Relaxed crystal structures

LiCaLaH6 (P3), relaxed in r2SCAN:
{"group": "P3", "cell": {"a": 5.486, "c": 3.878}, "sites": [["Li", "1a", 0, 0, 0], ["Ca", "1b", "1/3", "2/3", 0.2177], ["La", "1c", "2/3", "1/3", 0.7028], ["H", "3d", 0.1162, 0.7548, 0.7281], ["H", "3d", 0.3838, 0.1079, 0.1979]]}

LiFeAlH6 (P63), relaxed in PBEsol:
{"group": "P6_3", "cell": {"a": 4.194, "c": 8.511}, "sites": [["Li", "2b", "1/3", "2/3", 0], ["Fe", "2b", "1/3", "2/3", 0.3112], ["Al", "2a", 0, 0, 0.2915], ["H", "6c", 0.0033, 0.5848, 0.2025], ["H", "6c", 0.1117, 0.3669, 0.437]]}

LiMgAlH6 (P63), relaxed in r2SCAN:
{"group": "P6_3", "cell": {"a": 4.775, "c": 9.402}, "sites": [["Li", "2b", "1/3", "2/3", 0], ["Mg", "2b", "1/3", "2/3", 0.302], ["Al", "2a", 0, 0, 0.2725], ["H", "6c", 0.2754, 0.3256, 0.1747], ["H", "6c", -0.0112, 0.2915, 0.3878]]}
